Relaxed structures: CdHg3Se4

In CdHg3Se4, a fraction x of the Se atoms was replaced by S. Every composition used one cell of 8 atoms with 4 of these sites, and the atoms and the lattice relaxed.

CdHg3Se4 (P-43m), relaxed in r2SCAN (VASP):
{"group": "P-43m", "cell": {"a": 6.18}, "sites": [["Cd", "1a", 0, 0, 0], ["Hg", "3c", 0, 0.5, 0.5], ["Se", "4e", 0.2486, 0.2486, 0.2486]]}

CdHg3Se4 (P-43m), relaxed in mBEEF (VASP):
{"group": "P-43m", "cell": {"a": 6.182}, "sites": [["Cd", "1a", 0, 0, 0], ["Hg", "3c", 0, 0.5, 0.5], ["Se", "4e", 0.2499, 0.2499, 0.2499]]}

CdHg3Se3S (R3m), relaxed in r2SCAN (VASP):
{"group": "R3m", "cell": {"a": 8.65, "c": 10.591}, "sites": [["Cd", "3a", 0, 0, 0.0079], ["Hg", "9b", 0.0068, 0.5034, 0.9973], ["S", "3a", 0, 0, 0.2496], ["Se", "9b", 0.168, 0.3361, 0.5835]]}

CdHg3Se3S (R3m), relaxed in PBEsol (GPAW):
{"group": "R3m", "cell": {"a": 8.58, "c": 10.505}, "sites": [["Cd", "3a", 0, 0, 0.008], ["Hg", "9b", 0.007, 0.5035, 0.9973], ["S", "3a", 0, 0, 0.2491], ["Se", "9b", 0.1684, 0.3368, 0.5837]]}

CdHg3Se3S (R3m), relaxed in mBEEF (VASP):
{"group": "R3m", "cell": {"a": 8.653, "c": 10.608}, "sites": [["Cd", "3a", 0, 0, 0.0088], ["Hg", "9b", 0.0048, 0.5024, 0.9974], ["S", "3a", 0, 0, 0.2508], ["Se", "9b", 0.1674, 0.3348, 0.5827]]}

CdHg3Se2S2 (Cmm2), relaxed in PBEsol (GPAW):
{"group": "Cmm2", "cell": {"a": 8.474, "b": 8.486, "c": 6.016}, "sites": [["Cd", "2a", 0, 0, 0.0154], ["Hg", "2b", 0, 0.5, 0.0087], ["Hg", "4c", 0.25, 0.25, 0.4876], ["S", "4d", 0.2488, 0, 0.2482], ["Se", "4e", 0, 0.2469, 0.7522]]}

CdHg3Se2S2 (Cmm2), relaxed in mBEEF (VASP):
{"group": "Cmm2", "cell": {"a": 8.563, "b": 8.569, "c": 6.065}, "sites": [["Cd", "2a", 0, 0, 0.9844], ["Hg", "2b", 0, 0.5, 0.994], ["Hg", "4c", 0.25, 0.25, 0.5096], ["S", "4e", 0, 0.2502, 0.7511], ["Se", "4d", 0.2485, 0, 0.2501]]}

CdHg3SeS3 (R3m), relaxed in r2SCAN (VASP):
{"group": "R3m", "cell": {"a": 8.465, "c": 10.376}, "sites": [["Cd", "3a", 0, 0, 0.0078], ["Hg", "9b", 0.0066, 0.5033, 0.9971], ["S", "9b", 0.0014, 0.5007, 0.7493], ["Se", "3a", 0, 0, 0.7529]]}

CdHg3SeS3 (R3m), relaxed in PBEsol (GPAW):
{"group": "R3m", "cell": {"a": 8.396, "c": 10.3}, "sites": [["Cd", "3a", 0, 0, 0.0076], ["Hg", "9b", 0.007, 0.5035, 0.9972], ["S", "9b", 0.0023, 0.5011, 0.7491], ["Se", "3a", 0, 0, 0.7532]]}

CdHg3SeS3 (R3m), relaxed in mBEEF (VASP):
{"group": "R3m", "cell": {"a": 8.479, "c": 10.38}, "sites": [["Cd", "3a", 0, 0, 0.9932], ["Hg", "9b", 0.1696, 0.3393, 0.3352], ["S", "9b", 0.167, 0.334, 0.5839], ["Se", "3a", 0, 0, 0.2494]]}

CdHg3S4 (P-43m), relaxed in r2SCAN (VASP):
{"group": "P-43m", "cell": {"a": 5.924}, "sites": [["Cd", "1a", 0, 0, 0], ["Hg", "3c", 0, 0.5, 0.5], ["S", "4e", 0.2484, 0.2484, 0.2484]]}

CdHg3S4 (P-43m), relaxed in mBEEF (VASP):
{"group": "P-43m", "cell": {"a": 5.934}, "sites": [["Cd", "1a", 0, 0, 0], ["Hg", "3c", 0, 0.5, 0.5], ["S", "4e", 0.2493, 0.2493, 0.2493]]}
